Relaxed structures: Fm-3m Ag(111) on R-3m RbSmO2(10-14)

11 cells of Ag(111) on 3 of RbSmO2(10-14), with [2-31] along [20-2-1]; the film is strained by +4.9% and −0.9% in the plane and −1.3% along its normal. The learned potential PET-MAD placed the film on the substrate, for up to three pairs of terminations. DFT then relaxed up to 6 Å on each side of the interface, with the rest of the substrate held and the rest of the film rigid, and the same atoms of each slab alone.

The interface (Ag55O42Rb21Sm21), relaxed in r2SCAN+rVV10:
139
Lattice="0 7.7012 0 -10.7161 0 0 0 0 43.2" pbc="T T F"
Rb -10.707 5.52 7.615
Rb -7.135 5.52 7.615
Rb -3.563 5.52 7.615
O -8.933 0.279 7.867
O -5.361 0.279 7.867
O -1.789 0.279 7.867
Sm -7.147 1.642 8.107
Sm -3.575 1.642 8.107
Sm -0.003 1.642 8.107
O -8.93 3.217 8.212
O -5.358 3.217 8.212
O -1.786 3.217 8.212
O -7.144 1.851 10.263
O -3.572 1.851 10.263
O 0 1.851 10.263
Sm -8.932 3.369 10.47
Sm -5.36 3.369 10.47
Sm -1.788 3.369 10.47
Rb -8.926 7.115 10.484
Rb -5.354 7.115 10.484
Rb -1.782 7.115 10.484
O -7.145 4.831 10.755
O -3.573 4.831 10.755
O -0.001 4.831 10.755
O -8.93 3.377 12.786
O -5.358 3.377 12.786
O -1.786 3.377 12.786
Rb -7.144 1.074 13.025
Rb -3.572 1.074 13.025
Rb 0 1.074 13.025
Sm -7.144 4.925 13.025
Sm -3.572 4.925 13.025
Sm 0 4.925 13.025
O -8.93 6.472 13.265
O -5.358 6.472 13.265
O -1.786 6.472 13.265
O -7.144 5.033 15.398
O -3.572 5.033 15.398
O 0 5.033 15.398
Rb -8.93 2.731 15.638
Rb -5.358 2.731 15.638
Rb -1.786 2.731 15.638
Sm -8.93 6.581 15.638
Sm -5.358 6.581 15.638
Sm -1.786 6.581 15.638
O -7.144 0.428 15.877
O -3.572 0.428 15.877
O 0 0.428 15.877
O -8.93 6.69 18.011
O -5.358 6.69 18.011
O -1.786 6.69 18.011
Sm -7.144 0.537 18.25
Sm -3.572 0.537 18.25
Sm 0 0.537 18.25
Rb -7.144 4.387 18.25
Rb -3.572 4.387 18.25
Rb 0 4.387 18.25
O -8.93 2.085 18.489
O -5.358 2.085 18.489
O -1.786 2.085 18.489
O -7.144 0.646 20.612
O -3.574 0.642 20.613
O 0 0.635 20.615
Sm -8.927 2.168 20.866
Sm -5.36 2.167 20.866
Sm -1.79 2.16 20.868
Rb -5.359 6.041 20.862
Rb -8.926 6.057 20.916
Rb -1.79 6.053 20.921
O -7.153 3.743 21.148
O -3.561 3.737 21.145
O -0.006 3.753 21.162
O -8.93 2.275 23.15
O -5.366 2.272 23.171
O -1.797 2.258 23.164
Sm -10.712 3.769 23.442
Sm -7.12 3.834 23.439
Sm -3.591 3.815 23.431
Rb -7.137 0.016 23.534
O -5.361 5.291 23.536
Rb -3.582 7.684 23.547
Rb -10.715 0 23.557
O -1.769 5.241 23.821
O -8.96 5.292 23.791
Ag -9.214 5.531 26.118
Ag -1.574 4.913 26.172
Ag -5.383 1.395 26.442
Ag -2.45 2.082 26.414
Ag -10.289 2.703 26.513
Ag -4.501 4.131 26.518
Ag -6.334 6.253 26.475
Ag -8.343 0.639 26.572
Ag -7.39 3.378 26.587
Ag -3.482 6.97 26.632
Ag -0.552 7.636 26.641
Ag -10.568 4.547 28.602
Ag -2.727 3.826 28.694
Ag -7.693 5.187 28.725
Ag -6.647 0.284 28.769
Ag -3.739 1.032 28.781
Ag -0.85 1.696 28.811
Ag -8.668 2.372 28.837
Ag -5.718 3.08 28.818
Ag -4.762 5.849 28.815
Ag -1.828 6.541 28.813
Ag -9.59 7.239 28.791
Ag -2.117 0.595 31.077
Ag -9.91 1.295 31.077
Ag -6.988 1.995 31.077
Ag -4.065 2.695 31.077
Ag -1.143 3.395 31.077
Ag -8.936 4.095 31.077
Ag -6.014 4.795 31.077
Ag -3.091 5.495 31.077
Ag -0.169 6.195 31.077
Ag -7.962 6.896 31.077
Ag -5.039 7.596 31.077
Ag -0.46 0.18 33.379
Ag -8.254 0.88 33.379
Ag -5.331 1.58 33.379
Ag -2.409 2.28 33.379
Ag -10.202 2.98 33.379
Ag -7.279 3.68 33.379
Ag -4.357 4.38 33.379
Ag -1.434 5.08 33.379
Ag -9.228 5.781 33.379
Ag -6.305 6.481 33.379
Ag -3.383 7.181 33.379
Ag -6.598 0.467 35.691
Ag -3.676 1.167 35.691
Ag -0.753 1.867 35.691
Ag -8.547 2.567 35.691
Ag -5.624 3.267 35.691
Ag -2.702 3.967 35.691
Ag -10.495 4.667 35.691
Ag -7.573 5.367 35.691
Ag -4.65 6.068 35.691
Ag -1.728 6.768 35.691
Ag -9.521 7.468 35.691

The strained slab of Fm-3m Ag(111) alone (Ag55), relaxed in r2SCAN+rVV10:
55
Lattice="0 7.7012 0 -10.7161 0 0 0 0 22.4" pbc="T T F"
Ag -8.343 0.614 6.609
Ag -5.42 1.314 6.61
Ag -2.497 2.015 6.609
Ag -10.291 2.714 6.61
Ag -7.369 3.414 6.611
Ag -4.446 4.115 6.609
Ag -1.524 4.814 6.61
Ag -9.317 5.515 6.61
Ag -6.394 6.215 6.61
Ag -3.471 6.915 6.609
Ag -0.551 7.615 6.609
Ag -6.686 0.214 8.902
Ag -3.763 0.914 8.902
Ag -0.842 1.615 8.902
Ag -8.635 2.314 8.902
Ag -5.711 3.015 8.902
Ag -2.79 3.715 8.902
Ag -10.582 4.414 8.902
Ag -7.66 5.116 8.902
Ag -4.737 5.816 8.902
Ag -1.814 6.516 8.902
Ag -9.61 7.215 8.902
Ag -2.113 0.521 11.204
Ag -9.906 1.221 11.204
Ag -6.984 1.921 11.204
Ag -4.061 2.621 11.204
Ag -1.139 3.321 11.204
Ag -8.932 4.021 11.204
Ag -6.01 4.721 11.204
Ag -3.087 5.421 11.204
Ag -0.165 6.122 11.204
Ag -7.958 6.822 11.204
Ag -5.035 7.522 11.204
Ag -0.456 0.106 13.506
Ag -8.25 0.806 13.506
Ag -5.327 1.506 13.506
Ag -2.405 2.206 13.506
Ag -10.198 2.906 13.506
Ag -7.276 3.606 13.506
Ag -4.353 4.307 13.506
Ag -1.43 5.007 13.506
Ag -9.224 5.707 13.506
Ag -6.301 6.407 13.506
Ag -3.379 7.107 13.506
Ag -6.594 0.393 15.819
Ag -3.672 1.093 15.819
Ag -0.749 1.793 15.819
Ag -8.543 2.493 15.819
Ag -5.62 3.193 15.819
Ag -2.698 3.893 15.819
Ag -10.491 4.594 15.819
Ag -7.569 5.294 15.819
Ag -4.646 5.994 15.819
Ag -1.724 6.694 15.819
Ag -9.517 7.394 15.819
